Relaxed surfaces of NiPt7 (Fm-3m)

Miller indices refer to the conventional cell with roughly a = 7.9 Å. A slab's termination, or an adsorbate's site, needn't be the most stable one. Unless it was free, the lattice is the bulk crystal's, which may come from another functional.

A (111) slab (2 Ni and 14 Pt atoms, net moment 0.3 μB), relaxed in r2SCAN with the first 8 atoms held:
16
Lattice="5.5056 0 0 -2.7528 4.768 0 0 0 21.0107" pbc="T T F"
Ni 0 0 5.873
Pt -1.372 2.386 5.855
Pt 1.372 2.386 5.855
Pt 0 4.763 5.855
Pt 1.376 0.795 8.124
Pt 4.129 0.795 8.124
Pt 0 3.179 8.124
Pt 2.753 3.179 8.124
Pt 0 1.587 10.358
Ni 2.753 1.589 10.403
Pt -1.379 3.975 10.358
Pt 1.379 3.975 10.358
Pt 0 0 12.646
Pt 2.753 0.017 12.602
Pt 1.391 2.375 12.602
Pt 4.114 2.375 12.602

A (111) slab (2 Ni and 14 Pt atoms, net moment 0.8 μB), relaxed in r2SCAN with the first 8 atoms held:
16
Lattice="5.5056 0 0 -2.7528 4.768 0 0 0 21.0107" pbc="T T F"
Pt 0 0 5.836
Pt 2.753 0.025 5.898
Pt 1.398 2.371 5.898
Pt 4.107 2.371 5.898
Pt 0 1.589 8.124
Ni 2.753 1.589 8.124
Pt -1.376 3.973 8.124
Pt 1.376 3.973 8.124
Pt 1.375 0.794 10.361
Pt 4.13 0.794 10.361
Pt 0 3.179 10.387
Pt 2.753 3.18 10.361
Ni 0 0 12.615
Pt -1.375 2.385 12.634
Pt 1.375 2.385 12.634
Pt 0 4.767 12.634

A (111) slab with O added as an adsorbate (6 Ni, 1 O and 42 Pt atoms, net moment 0.6 μB), relaxed in r2SCAN with the first 24 atoms held:
49
Lattice="0 9.536 0 -8.2584 4.768 0 0 0 21.0107" pbc="T T F"
Pt 0 0 5.836
Pt -2.753 4.768 5.836
Pt -5.506 9.536 5.836
Pt -4.107 2.371 5.898
Pt -1.398 2.371 5.898
Pt -5.506 4.793 5.898
Pt 0 4.793 5.898
Pt -6.86 7.139 5.898
Pt -4.151 7.139 5.898
Pt -1.355 7.139 5.898
Pt -2.753 9.561 5.898
Pt -6.904 11.907 5.898
Ni -2.753 1.589 8.124
Pt 0 1.589 8.124
Pt -6.882 3.973 8.124
Pt -4.129 3.973 8.124
Pt -1.376 3.973 8.124
Ni -5.506 6.357 8.124
Pt -2.753 6.357 8.124
Ni 0 6.357 8.124
Pt -6.882 8.741 8.124
Pt -4.129 8.741 8.124
Pt -1.376 8.741 8.124
Pt -5.506 11.125 8.124
Pt -2.746 3.164 10.345
Pt -1.363 5.561 10.334
Pt -5.498 7.936 10.334
Pt -4.113 10.332 10.345
Pt -1.354 0.782 10.362
Pt -5.506 3.179 10.411
Pt -4.123 5.547 10.392
Pt -6.868 5.553 10.363
Pt -8.252 7.943 10.384
Pt -2.746 7.943 10.384
Pt -6.865 10.333 10.392
Pt -8.243 12.708 10.363
Pt -4.096 2.365 12.617
Pt -1.349 2.357 12.639
Pt -0.07 4.729 12.644
Ni -2.74 4.756 12.614
Pt -1.428 7.093 12.616
Pt -6.857 7.226 12.616
Pt -4.131 7.232 12.644
Ni -5.489 9.531 12.614
Pt -2.716 9.526 12.639
Ni -0.068 0.039 12.672
Pt -5.398 4.864 12.68
Pt -6.911 11.779 12.68
O -6.933 4.002 13.672

A (111) slab with OH added as an adsorbate (1 H, 6 Ni, 1 O and 42 Pt atoms, net moment 0.2 μB), relaxed in r2SCAN with the first 24 atoms held:
50
Lattice="0 9.536 0 -8.2584 4.768 0 0 0 21.0107" pbc="T T F"
Pt 0 0 5.836
Pt -2.753 4.768 5.836
Pt -5.506 9.536 5.836
Pt -4.107 2.371 5.898
Pt -1.398 2.371 5.898
Pt -5.506 4.793 5.898
Pt 0 4.793 5.898
Pt -6.86 7.139 5.898
Pt -4.151 7.139 5.898
Pt -1.355 7.139 5.898
Pt -2.753 9.561 5.898
Pt -6.904 11.907 5.898
Ni -2.753 1.589 8.124
Pt 0 1.589 8.124
Pt -6.882 3.973 8.124
Pt -4.129 3.973 8.124
Pt -1.376 3.973 8.124
Ni -5.506 6.357 8.124
Pt -2.753 6.357 8.124
Ni 0 6.357 8.124
Pt -6.882 8.741 8.124
Pt -4.129 8.741 8.124
Pt -1.376 8.741 8.124
Pt -5.506 11.125 8.124
Pt -1.393 0.82 10.325
Pt -6.875 5.578 10.34
Pt -4.136 5.578 10.34
Pt -1.36 5.588 10.325
Pt -2.755 3.205 10.392
Pt -8.252 7.963 10.384
Pt -5.506 7.966 10.364
Pt -2.759 7.963 10.384
Pt -6.869 10.353 10.38
Pt -4.142 10.353 10.38
Pt -8.257 12.741 10.392
Pt -5.506 12.713 10.412
Ni -0.009 0.053 12.612
Pt -5.506 4.799 12.613
Ni -2.744 4.821 12.612
Pt -0.066 4.778 12.609
Pt -6.87 7.184 12.645
Pt -4.141 7.184 12.645
Ni -5.506 9.41 12.624
Pt -2.686 9.546 12.609
Pt -1.28 2.348 12.654
Pt -3.95 2.503 12.651
Pt -1.473 7.116 12.654
Pt -7.061 12.039 12.651
O -5.506 10.998 13.814
H -5.506 11.024 14.777

A (111) slab with OH added as an adsorbate (1 H, 6 Ni, 1 O and 42 Pt atoms, net moment 0.5 μB), relaxed in r2SCAN with the first 24 atoms held:
50
Lattice="0 9.536 0 -8.2584 4.768 0 0 0 21.0107" pbc="T T F"
Pt 0 0 5.836
Pt -2.753 4.768 5.836
Pt -5.506 9.536 5.836
Pt -4.107 2.371 5.898
Pt -1.398 2.371 5.898
Pt -5.506 4.793 5.898
Pt 0 4.793 5.898
Pt -6.86 7.139 5.898
Pt -4.151 7.139 5.898
Pt -1.355 7.139 5.898
Pt -2.753 9.561 5.898
Pt -6.904 11.907 5.898
Ni -2.753 1.589 8.124
Pt 0 1.589 8.124
Pt -6.882 3.973 8.124
Pt -4.129 3.973 8.124
Pt -1.376 3.973 8.124
Ni -5.506 6.357 8.124
Pt -2.753 6.357 8.124
Ni 0 6.357 8.124
Pt -6.882 8.741 8.124
Pt -4.129 8.741 8.124
Pt -1.376 8.741 8.124
Pt -5.506 11.125 8.124
Pt -2.764 3.177 10.322
Pt -4.128 5.587 10.331
Pt -1.374 5.579 10.349
Pt -6.897 10.347 10.34
Pt -4.122 10.333 10.337
Pt -1.356 0.809 10.37
Pt -5.504 3.181 10.382
Pt -6.87 5.576 10.362
Pt -8.251 7.949 10.403
Pt -5.529 7.969 10.44
Pt -2.744 7.962 10.388
Pt -8.249 12.743 10.377
Pt -1.49 2.51 12.59
Pt -5.358 4.743 12.594
Ni -2.72 4.823 12.618
Pt 0 4.791 12.628
Ni -5.485 9.549 12.627
Pt -2.751 9.552 12.627
Pt -6.861 11.935 12.637
Pt -4.17 11.85 12.645
Pt -4.037 7.139 12.654
Pt -6.776 7.165 12.678
Pt -1.337 7.196 12.652
Ni -8.234 14.229 12.704
O -7.687 5.904 14.132
H -0.135 1.582 14.621

A (111) slab with O2H added as an adsorbate (1 H, 6 Ni, 2 O and 42 Pt atoms, net moment 0.2 μB), relaxed in r2SCAN with the first 24 atoms held:
51
Lattice="0 9.536 0 -8.2584 4.768 0 0 0 21.0107" pbc="T T F"
Pt 0 0 5.836
Pt -2.753 4.768 5.836
Pt -5.506 9.536 5.836
Pt -4.107 2.371 5.898
Pt -1.398 2.371 5.898
Pt -5.506 4.793 5.898
Pt 0 4.793 5.898
Pt -6.86 7.139 5.898
Pt -4.151 7.139 5.898
Pt -1.355 7.139 5.898
Pt -2.753 9.561 5.898
Pt -6.904 11.907 5.898
Ni -2.753 1.589 8.124
Pt 0 1.589 8.124
Pt -6.882 3.973 8.124
Pt -4.129 3.973 8.124
Pt -1.376 3.973 8.124
Ni -5.506 6.357 8.124
Pt -2.753 6.357 8.124
Ni 0 6.357 8.124
Pt -6.882 8.741 8.124
Pt -4.129 8.741 8.124
Pt -1.376 8.741 8.124
Pt -5.506 11.125 8.124
Pt -2.761 3.165 10.34
Pt -4.155 5.564 10.325
Pt -0.012 7.924 10.325
Pt -1.392 10.331 10.34
Pt -6.902 5.552 10.393
Pt -1.396 5.551 10.394
Pt -8.255 7.949 10.41
Pt -5.529 7.946 10.376
Pt -2.767 7.945 10.384
Pt -6.894 10.311 10.377
Pt -4.147 10.321 10.366
Pt -5.514 12.703 10.384
Pt -1.397 2.373 12.612
Ni -2.799 4.748 12.615
Pt -0.182 4.87 12.644
Pt -6.885 6.943 12.643
Pt -4.098 7.094 12.608
Pt -2.788 9.533 12.644
Ni -0.041 9.506 12.615
Ni -5.409 9.593 12.629
Pt -4.149 11.891 12.644
Pt -6.917 11.976 12.608
Pt -5.418 4.705 12.654
Pt -1.387 7.259 12.654
O -6.795 8.791 13.795
O -6.64 8.878 15.258
H -7.45 8.426 15.541

A (111) slab with O2H added as an adsorbate (1 H, 6 Ni, 2 O and 42 Pt atoms, net moment 0.2 μB), relaxed in r2SCAN with the first 24 atoms held:
51
Lattice="0 9.536 0 -8.2584 4.768 0 0 0 21.0107" pbc="T T F"
Pt 0 0 5.836
Pt -2.753 4.768 5.836
Pt -5.506 9.536 5.836
Pt -4.107 2.371 5.898
Pt -1.398 2.371 5.898
Pt -5.506 4.793 5.898
Pt 0 4.793 5.898
Pt -6.86 7.139 5.898
Pt -4.151 7.139 5.898
Pt -1.355 7.139 5.898
Pt -2.753 9.561 5.898
Pt -6.904 11.907 5.898
Ni -2.753 1.589 8.124
Pt 0 1.589 8.124
Pt -6.882 3.973 8.124
Pt -4.129 3.973 8.124
Pt -1.376 3.973 8.124
Ni -5.506 6.357 8.124
Pt -2.753 6.357 8.124
Ni 0 6.357 8.124
Pt -6.882 8.741 8.124
Pt -4.129 8.741 8.124
Pt -1.376 8.741 8.124
Pt -5.506 11.125 8.124
Pt -4.15 5.587 10.325
Pt -1.377 5.576 10.342
Pt -6.895 10.348 10.338
Pt -4.119 10.355 10.326
Pt -1.368 0.816 10.376
Pt -5.516 3.194 10.386
Pt -2.755 3.201 10.394
Pt -0.004 3.177 10.408
Pt -6.897 5.582 10.377
Pt -5.514 7.973 10.397
Pt -2.753 7.962 10.384
Pt -0.006 7.964 10.362
Pt -1.56 2.501 12.649
Pt -5.451 4.774 12.612
Ni -2.77 4.822 12.617
Pt -0.011 4.798 12.61
Pt -1.373 7.187 12.644
Pt -6.722 7.263 12.645
Ni -0.015 9.421 12.611
Pt -2.825 9.545 12.607
Ni -5.508 9.589 12.615
Pt -6.907 11.956 12.646
Pt -4.044 7.115 12.651
Pt -4.235 11.88 12.656
O -8.243 6.233 13.789
O -8.237 6.141 15.263
H -7.468 5.562 15.389

A (111) slab with O2H added as an adsorbate (1 H, 6 Ni, 2 O and 42 Pt atoms, net moment 2 μB), relaxed in r2SCAN with the first 24 atoms held:
51
Lattice="0 9.536 0 -8.2584 4.768 0 0 0 21.0107" pbc="T T F"
Pt 0 0 5.836
Pt -2.753 4.768 5.836
Pt -5.506 9.536 5.836
Pt -4.107 2.371 5.898
Pt -1.398 2.371 5.898
Pt -5.506 4.793 5.898
Pt 0 4.793 5.898
Pt -6.86 7.139 5.898
Pt -4.151 7.139 5.898
Pt -1.355 7.139 5.898
Pt -2.753 9.561 5.898
Pt -6.904 11.907 5.898
Ni -2.753 1.589 8.124
Pt 0 1.589 8.124
Pt -6.882 3.973 8.124
Pt -4.129 3.973 8.124
Pt -1.376 3.973 8.124
Ni -5.506 6.357 8.124
Pt -2.753 6.357 8.124
Ni 0 6.357 8.124
Pt -6.882 8.741 8.124
Pt -4.129 8.741 8.124
Pt -1.376 8.741 8.124
Pt -5.506 11.125 8.124
Pt -4.152 5.557 10.333
Pt -1.362 5.579 10.313
Pt -1.412 10.345 10.33
Pt -2.745 3.195 10.393
Pt -0.003 3.179 10.413
Pt -6.914 5.577 10.4
Pt -5.533 7.924 10.365
Pt -2.768 7.945 10.385
Pt -0.008 7.965 10.354
Pt -6.881 10.335 10.355
Pt -4.137 10.305 10.379
Pt -5.513 12.713 10.374
Pt -5.512 4.744 12.626
Ni -2.776 4.76 12.599
Pt -0.011 4.776 12.619
Pt -4.112 7.087 12.61
Pt -1.4 7.09 12.614
Ni -5.506 9.551 12.614
Pt -6.918 11.928 12.639
Pt -4.196 11.899 12.63
Pt -1.407 2.419 12.679
Pt -6.851 7.194 12.726
Pt -2.801 9.474 12.706
Ni -8.236 14.206 12.721
O -1.276 10.268 13.806
O -6.744 7.222 14.693
H -7.651 7.203 15.025

A (111) slab with H added as an adsorbate (1 H, 6 Ni and 42 Pt atoms, net moment 1.5 μB), relaxed in r2SCAN with the first 24 atoms held:
49
Lattice="0 9.536 0 -8.2584 4.768 0 0 0 21.0107" pbc="T T F"
Pt 0 0 5.836
Pt -2.753 4.768 5.836
Pt -5.506 9.536 5.836
Pt -4.107 2.371 5.898
Pt -1.398 2.371 5.898
Pt -5.506 4.793 5.898
Pt 0 4.793 5.898
Pt -6.86 7.139 5.898
Pt -4.151 7.139 5.898
Pt -1.355 7.139 5.898
Pt -2.753 9.561 5.898
Pt -6.904 11.907 5.898
Ni -2.753 1.589 8.124
Pt 0 1.589 8.124
Pt -6.882 3.973 8.124
Pt -4.129 3.973 8.124
Pt -1.376 3.973 8.124
Ni -5.506 6.357 8.124
Pt -2.753 6.357 8.124
Ni 0 6.357 8.124
Pt -6.882 8.741 8.124
Pt -4.129 8.741 8.124
Pt -1.376 8.741 8.124
Pt -5.506 11.125 8.124
Pt -6.88 5.565 10.347
Pt -4.132 5.563 10.347
Pt -1.373 5.563 10.347
Pt -5.504 7.944 10.347
Pt -0.001 7.944 10.347
Pt -6.884 10.333 10.347
Pt -1.381 0.797 10.365
Pt -5.499 3.175 10.404
Pt -2.753 3.174 10.365
Pt -0.007 3.175 10.404
Pt -2.753 7.954 10.404
Pt -4.125 10.333 10.365
Ni -8.238 4.756 12.609
Pt -5.533 4.777 12.639
Ni -2.753 4.792 12.609
Pt -4.123 7.124 12.639
Pt -1.382 7.124 12.639
Pt -6.86 7.171 12.639
Pt -8.231 9.545 12.639
Ni -5.527 9.524 12.609
Pt -6.904 11.939 12.639
Pt -4.17 2.407 12.671
Pt -1.336 2.407 12.671
Pt -2.753 9.489 12.671
H -2.753 1.589 13.548

A (111) slab with H added as an adsorbate (1 H, 6 Ni and 42 Pt atoms, net moment 1.2 μB), relaxed in r2SCAN with the first 24 atoms held:
49
Lattice="0 9.536 0 -8.2584 4.768 0 0 0 21.0107" pbc="T T F"
Pt 0 0 5.836
Pt -2.753 4.768 5.836
Pt -5.506 9.536 5.836
Pt -4.107 2.371 5.898
Pt -1.398 2.371 5.898
Pt -5.506 4.793 5.898
Pt 0 4.793 5.898
Pt -6.86 7.139 5.898
Pt -4.151 7.139 5.898
Pt -1.355 7.139 5.898
Pt -2.753 9.561 5.898
Pt -6.904 11.907 5.898
Ni -2.753 1.589 8.124
Pt 0 1.589 8.124
Pt -6.882 3.973 8.124
Pt -4.129 3.973 8.124
Pt -1.376 3.973 8.124
Ni -5.506 6.357 8.124
Pt -2.753 6.357 8.124
Ni 0 6.357 8.124
Pt -6.882 8.741 8.124
Pt -4.129 8.741 8.124
Pt -1.376 8.741 8.124
Pt -5.506 11.125 8.124
Pt -2.756 3.174 10.347
Pt -1.374 5.568 10.347
Pt -0.004 7.952 10.346
Pt -4.136 10.331 10.346
Pt -1.385 0.801 10.352
Pt -5.51 3.189 10.394
Pt -6.89 5.58 10.376
Pt -4.139 5.568 10.35
Pt -8.251 7.943 10.421
Pt -5.524 7.945 10.376
Pt -2.763 7.945 10.394
Pt -6.892 10.335 10.352
Pt -1.419 2.419 12.636
Pt -5.521 4.775 12.627
Ni -2.778 4.783 12.605
Pt -0.051 4.787 12.636
Pt -4.143 7.162 12.627
Pt -1.381 7.192 12.641
Pt -2.766 9.55 12.631
Ni -0.029 9.533 12.619
Ni -5.517 9.563 12.619
Pt -6.901 11.925 12.631
Pt -4.166 11.903 12.641
Pt -6.912 7.169 12.765
H -6.876 7.148 14.311

A (111) slab with H added as an adsorbate (1 H, 6 Ni and 42 Pt atoms, net moment 1.2 μB), relaxed in r2SCAN with the first 24 atoms held:
49
Lattice="0 9.536 0 -8.2584 4.768 0 0 0 21.0107" pbc="T T F"
Pt 0 0 5.836
Pt -2.753 4.768 5.836
Pt -5.506 9.536 5.836
Pt -4.107 2.371 5.898
Pt -1.398 2.371 5.898
Pt -5.506 4.793 5.898
Pt 0 4.793 5.898
Pt -6.86 7.139 5.898
Pt -4.151 7.139 5.898
Pt -1.355 7.139 5.898
Pt -2.753 9.561 5.898
Pt -6.904 11.907 5.898
Ni -2.753 1.589 8.124
Pt 0 1.589 8.124
Pt -6.882 3.973 8.124
Pt -4.129 3.973 8.124
Pt -1.376 3.973 8.124
Ni -5.506 6.357 8.124
Pt -2.753 6.357 8.124
Ni 0 6.357 8.124
Pt -6.882 8.741 8.124
Pt -4.129 8.741 8.124
Pt -1.376 8.741 8.124
Pt -5.506 11.125 8.124
Pt -1.372 0.792 10.347
Pt -2.747 3.171 10.349
Pt -1.37 5.561 10.345
Pt -5.501 7.942 10.345
Pt -4.119 10.329 10.349
Pt -5.507 3.18 10.416
Pt -4.137 5.549 10.371
Pt -6.873 5.56 10.362
Pt -8.249 7.95 10.394
Pt -2.751 7.937 10.394
Pt -6.874 10.344 10.371
Pt -8.252 12.708 10.362
Ni -0.042 0.024 12.606
Pt -4.091 2.362 12.626
Pt -1.345 2.358 12.639
Ni -2.724 4.764 12.612
Pt -0.015 4.761 12.638
Pt -1.392 7.118 12.634
Pt -6.86 7.183 12.634
Pt -4.13 7.169 12.638
Ni -5.488 9.513 12.612
Pt -2.715 9.522 12.639
Pt -5.468 4.787 12.7
Pt -6.879 11.878 12.7
H -6.478 3.74 13.675

A (111) slab with S added as an adsorbate (6 Ni, 42 Pt and 1 S atoms, net moment 2.1 μB), relaxed in r2SCAN with the first 24 atoms held:
49
Lattice="0 9.536 0 -8.2584 4.768 0 0 0 21.0107" pbc="T T F"
Pt 0 0 5.836
Pt -2.753 4.768 5.836
Pt -5.506 9.536 5.836
Pt -4.107 2.371 5.898
Pt -1.398 2.371 5.898
Pt -5.506 4.793 5.898
Pt 0 4.793 5.898
Pt -6.86 7.139 5.898
Pt -4.151 7.139 5.898
Pt -1.355 7.139 5.898
Pt -2.753 9.561 5.898
Pt -6.904 11.907 5.898
Ni -2.753 1.589 8.124
Pt 0 1.589 8.124
Pt -6.882 3.973 8.124
Pt -4.129 3.973 8.124
Pt -1.376 3.973 8.124
Ni -5.506 6.357 8.124
Pt -2.753 6.357 8.124
Ni 0 6.357 8.124
Pt -6.882 8.741 8.124
Pt -4.129 8.741 8.124
Pt -1.376 8.741 8.124
Pt -5.506 11.125 8.124
Pt -6.879 5.565 10.339
Pt -4.132 5.565 10.339
Pt -1.373 5.565 10.339
Pt -5.506 7.943 10.339
Pt 0 7.943 10.339
Pt -6.885 10.333 10.339
Pt -1.385 0.799 10.382
Pt -5.486 3.167 10.427
Pt -2.753 3.169 10.382
Pt -0.02 3.167 10.427
Pt -2.753 7.97 10.427
Pt -4.121 10.335 10.382
Ni -8.217 4.744 12.591
Pt -5.564 4.792 12.64
Ni -2.753 4.816 12.591
Pt -4.121 7.09 12.64
Pt -1.385 7.09 12.64
Pt -6.833 7.191 12.64
Ni -5.547 9.512 12.591
Pt -8.2 9.56 12.64
Pt -6.932 11.959 12.64
Pt -4.229 2.441 12.725
Pt -1.277 2.441 12.725
Pt -2.753 9.421 12.725
S -2.753 1.589 14.205
